Relaxed structures: P42/mnm IrO2(110) on P4/nmm SmSF(001)

4 cells of IrO2(110) on 5 of SmSF(001), with [1-1-2] along [120]; the film is strained by −3.2% and −3.3% in the plane and +1.5% along its normal. The learned potential PET-MAD placed the film on the substrate, for up to three pairs of terminations. DFT then relaxed up to 6 Å on each side of the interface, with the rest of the substrate held and the rest of the film rigid, and the same atoms of each slab alone.

The interface (30 F, 32 Ir, 64 O, 30 S and 30 Sm atoms), relaxed in r2SCAN+rVV10:
186
Lattice="3.8662 7.7325 0 -7.7325 3.8662 0 0 0 46.08" pbc="T T F"
S -5.793 3.867 6.975
S -1.927 3.867 6.975
S -5.793 7.734 6.975
S -1.927 7.734 6.975
S 1.939 7.734 6.975
Sm -3.858 1.929 7.905
Sm 0.008 1.929 7.905
Sm -3.858 5.796 7.905
Sm 0.008 5.796 7.905
Sm -3.858 9.662 7.905
F -1.929 1.933 9.41
F -7.725 3.866 9.41
F -3.859 3.866 9.41
F 0.008 3.866 9.41
F -5.796 5.8 9.41
F -1.929 5.8 9.41
F 1.937 5.8 9.41
F -3.859 7.732 9.41
F 0.008 7.732 9.41
F -1.929 9.666 9.41
Sm -5.801 3.866 10.933
Sm -1.935 3.866 10.933
Sm 1.931 3.866 10.933
Sm -1.935 7.733 10.933
Sm 1.931 7.733 10.933
S -3.866 1.933 11.737
S 0 1.933 11.737
S -3.866 5.799 11.737
S 0 5.799 11.737
S -3.866 9.666 11.737
S -5.799 3.866 13.756
S -1.933 3.866 13.756
S 1.933 3.866 13.756
S -1.933 7.732 13.756
S 1.933 7.732 13.756
Sm -3.866 1.933 14.615
Sm 0 1.933 14.615
Sm -3.866 5.799 14.615
Sm 0 5.799 14.615
Sm -3.866 9.666 14.615
F 0 0 16.174
F -1.933 1.933 16.174
F -3.866 3.866 16.174
F 0 3.866 16.174
F -5.799 5.799 16.174
F -1.933 5.799 16.174
F 1.933 5.799 16.174
F -3.866 7.732 16.174
F 0 7.732 16.174
F -1.933 9.666 16.174
Sm -5.799 3.866 17.733
Sm -1.933 3.866 17.733
Sm 1.933 3.866 17.733
Sm -1.933 7.732 17.733
Sm 1.933 7.732 17.733
S -3.866 1.933 18.591
S 0 1.933 18.591
S -3.866 5.799 18.591
S 0 5.799 18.591
S -3.866 9.666 18.591
S -5.799 3.866 20.61
S -1.933 3.866 20.61
S 1.933 3.866 20.61
S -1.933 7.732 20.61
S 1.933 7.732 20.61
Sm -0.004 1.878 21.404
Sm -3.892 1.968 21.452
Sm -3.876 5.869 21.458
Sm -3.84 9.635 21.467
Sm 0.03 5.743 21.552
F -0.06 7.78 22.835
F -1.873 1.872 22.893
F -2.065 5.813 22.941
F 2.101 5.806 22.887
F -0.006 3.569 22.995
F -3.952 4.06 23.05
F -3.811 7.702 23.12
F -2.073 9.729 23.098
F -7.675 3.899 23.153
F -5.821 5.787 23.719
Sm -1.946 3.828 24.286
Sm 1.85 7.621 24.325
Sm -1.816 7.755 24.55
S 0.005 5.703 24.78
Sm -5.829 3.757 24.878
S -3.772 1.959 25.026
Sm -5.876 7.497 25.332
S -3.991 9.607 25.723
S -0.641 1.615 25.842
S -3.383 5.977 25.849
O -0.391 7.661 26.94
O -5.216 2.95 27.002
O -5.987 5.804 27.049
O 0.761 4.705 27.057
O 1.995 6.885 28.017
Ir -1.212 0.987 28.11
O -2.856 2.024 28.146
O -4.751 7.797 28.147
O -2.543 8.521 28.147
Ir -4.13 9.639 28.102
O -7.372 3.741 28.211
Ir 0.223 6.259 28.204
Ir -3.167 6.67 28.153
Ir -0.775 9.143 28.193
Ir -2.201 3.821 28.341
Ir -5.597 4.317 28.32
O -1.544 5.622 28.279
O -0.583 2.785 28.41
Ir 1.206 3.347 28.36
O -3.81 4.864 28.367
O -0.265 7.71 29.447
O -5.13 2.838 29.51
O 0.743 4.846 29.528
O -6.052 5.752 29.582
O -1.329 0.883 30.171
O -3.184 6.75 30.194
O -4.188 9.619 30.169
O -2.277 3.801 30.262
O -0.937 5.869 31.44
Ir 3.074 7.199 31.441
Ir -0.304 7.69 31.441
Ir -3.687 8.179 31.445
O -1.905 8.768 31.445
O -3.539 1.774 31.465
Ir -1.752 2.352 31.463
Ir -5.137 2.852 31.467
O 0.029 2.963 31.46
O -6.741 3.928 31.463
O -4.503 4.677 31.497
Ir 0.664 4.793 31.473
Ir -2.724 5.286 31.468
Ir -6.102 5.752 31.498
O 1.293 6.611 31.472
O -5.468 7.578 31.494
O -1.269 0.922 32.72
O -2.235 3.822 32.72
O -3.202 6.722 32.72
O -4.168 9.621 32.72
O -5.132 2.857 33.435
O 0.668 4.79 33.435
O -6.098 5.757 33.435
O -0.299 7.69 33.435
O -0.638 2.745 34.616
O -7.404 3.711 34.616
O -1.605 5.644 34.616
O -2.571 8.544 34.616
Ir -1.263 0.927 34.695
Ir 1.141 3.337 34.688
Ir -2.23 3.826 34.695
Ir -5.625 4.304 34.688
Ir 0.175 6.237 34.688
Ir -3.197 6.726 34.695
Ir -0.792 9.137 34.688
Ir -4.163 9.626 34.695
O -2.874 2 34.771
O -3.841 4.899 34.771
O 1.958 6.832 34.771
O -4.808 7.799 34.771
O -5.258 2.817 35.917
O 0.541 4.75 35.917
O -6.225 5.716 35.917
O -0.425 7.649 35.917
O -1.103 0.984 36.65
O -2.07 3.884 36.65
O -3.036 6.783 36.65
O -4.003 9.683 36.65
O -3.457 1.809 37.702
O -4.423 4.709 37.702
O 1.376 6.642 37.702
O -5.39 7.609 37.702
Ir -5.059 2.888 37.838
Ir 0.741 4.821 37.838
Ir -6.025 5.787 37.838
Ir -0.226 7.721 37.838
Ir -1.68 2.404 37.939
Ir -2.646 5.303 37.939
Ir 3.153 7.237 37.939
Ir -3.613 8.203 37.939
O 0.124 3.003 38.204
O -6.643 3.97 38.204
O -0.843 5.903 38.204
O -1.81 8.803 38.204
O -1.369 0.896 39.118
O -2.335 3.795 39.118
O -3.302 6.695 39.118
O -4.269 9.595 39.118

The strained slab of P42/mnm IrO2(110) alone (32 Ir and 64 O atoms), relaxed in r2SCAN+rVV10:
96
Lattice="3.8662 7.7325 0 -7.7325 3.8662 0 0 0 25.6" pbc="T T F"
O -5.251 2.8 6.715
O 0.548 4.734 6.715
O -6.218 5.7 6.714
O -0.418 7.633 6.713
O -2.947 1.956 7.873
Ir 1.063 3.294 7.924
Ir -5.703 4.261 7.924
O -3.914 4.856 7.873
Ir 0.096 6.194 7.924
O 1.886 6.789 7.873
O -4.88 7.756 7.873
Ir -0.87 9.093 7.924
Ir -1.349 0.878 8.012
O -0.72 2.699 7.963
Ir -2.316 3.778 8.012
O -1.687 5.598 7.963
Ir -3.282 6.677 8.012
O -2.654 8.498 7.963
Ir -4.249 9.577 8.012
O -3.62 11.398 7.963
O -5.218 2.811 9.203
O 0.581 4.745 9.202
O -6.184 5.711 9.203
O -0.385 7.644 9.203
O -1.432 0.851 9.938
O -2.398 3.75 9.938
O -3.365 6.65 9.938
O -4.332 9.55 9.938
Ir -1.865 2.317 11.187
Ir -5.245 2.801 11.17
O -0.079 2.912 11.153
O -6.845 3.878 11.153
O -4.617 4.621 11.188
Ir 0.554 4.734 11.17
Ir -2.832 5.217 11.187
Ir -6.212 5.7 11.17
O -1.046 5.811 11.153
O 1.182 6.554 11.188
Ir 2.967 7.15 11.187
O -5.584 7.521 11.188
Ir -0.412 7.634 11.17
Ir -3.799 8.116 11.187
O -2.013 8.711 11.153
O 0.215 9.454 11.188
O -1.373 0.87 12.442
O -2.339 3.77 12.442
O -3.306 6.67 12.442
O -4.272 9.569 12.442
O -5.236 2.805 13.157
O 0.564 4.738 13.157
O -6.202 5.705 13.157
O -0.403 7.638 13.157
O -0.742 2.693 14.338
O -1.709 5.592 14.338
O -2.675 8.492 14.338
O -3.642 11.392 14.338
Ir -1.367 0.875 14.417
Ir 1.037 3.285 14.41
Ir -2.334 3.774 14.417
Ir -5.729 4.252 14.41
Ir 0.071 6.185 14.41
Ir -3.301 6.674 14.417
Ir -0.896 9.085 14.41
Ir -4.267 9.574 14.417
O -2.978 1.947 14.493
O -3.945 4.847 14.493
O 1.854 6.78 14.493
O -4.912 7.747 14.493
O -5.362 2.764 15.64
O 0.437 4.698 15.64
O -6.329 5.664 15.64
O -0.529 7.597 15.64
O -1.207 0.932 16.372
O -2.174 3.832 16.372
O -3.14 6.731 16.372
O -4.107 9.631 16.372
O -4.527 4.657 17.424
O 1.272 6.59 17.424
O -5.494 7.557 17.424
O 0.305 9.49 17.424
Ir -5.163 2.836 17.56
Ir 0.637 4.769 17.56
Ir -6.129 5.735 17.56
Ir -0.33 7.668 17.56
Ir -1.784 2.352 17.661
Ir -2.751 5.251 17.661
Ir 3.049 7.184 17.661
Ir -3.717 8.151 17.661
O 0.019 2.951 17.926
O -6.746 3.918 17.926
O -0.947 5.851 17.926
O -1.914 8.751 17.926
O -1.473 0.844 18.84
O -2.439 3.743 18.84
O -3.406 6.643 18.84
O -4.373 9.543 18.84
